Relaxed crystal structures

Sr2FeOsO6 (P4/mmm), relaxed in r2SCAN+U:
{"group": "P4/mmm", "cell": {"a": 3.891, "c": 8.09}, "sites": [["Fe", "1a", 0, 0, 0], ["Os", "1b", 0, 0, 0.5], ["Sr", "2h", 0.5, 0.5, 0.2217], ["O", "2f", 0, 0.5, 0], ["O", "2e", 0, 0.5, 0.5], ["O", "2g", 0, 0, 0.2593]]}
